Relaxed surfaces of MgTe2Tl2 (R-3m)

Miller indices refer to the conventional cell with roughly a = 4.3 Å, c = 30.7 Å. A slab's termination, or an adsorbate's site, needn't be the most stable one. Unless it was free, the lattice is the bulk crystal's, which may come from another functional.

A (0001) slab (2 Mg, 4 Te and 4 Tl atoms), relaxed in r2SCAN+rVV10:
10
Lattice="4.3866 0 0 -2.1933 3.7989 0 0 0 30.9485" pbc="T T F"
Tl 0 0 7.163
Te 2.193 1.266 9.119
Mg 0 2.533 10.739
Te 0 0 12.353
Tl 2.193 1.266 14.28
Tl 0 2.533 16.669
Te 0 0 18.596
Mg 2.193 1.266 20.21
Te 0 2.533 21.829
Tl 0 0 23.786

A (0 1 -1 11) slab (6 Mg, 12 Te and 12 Tl atoms), relaxed in r2SCAN+rVV10 with the first 12 atoms held:
30
Lattice="4.3866 0 0 2.1933 16.8439 0 0 0 28.085" pbc="T T F"
Tl 2.193 13.896 11.472
Tl 2.193 8.362 12.341
Te 4.387 16.025 12.351
Mg 4.387 1.136 12.974
Te 2.193 3.091 13.598
Tl 4.387 10.755 13.608
Tl 4.387 5.22 14.477
Te 2.193 12.884 14.487
Mg 4.387 14.839 15.11
Tl 2.193 7.613 15.744
Te 2.193 16.794 15.734
Tl 2.193 2.079 16.613
Tl 4.387 3.318 7.165
Te 2.193 5.468 8.09
Mg 4.387 7.204 8.98
Tl 2.193 0.112 9.299
Te 2.193 9.235 9.276
Tl 4.387 11.312 10.144
Te 4.387 2.261 10.22
Mg 2.193 4.221 10.738
Te 4.387 6.147 11.613
Te 4.387 9.828 16.472
Mg 2.193 11.755 17.347
Tl 4.387 4.664 17.941
Te 4.387 13.714 17.865
Te 2.193 6.74 18.809
Tl 2.193 15.863 18.786
Mg 4.387 8.771 19.105
Te 2.193 10.507 19.995
Tl 4.387 12.657 20.92
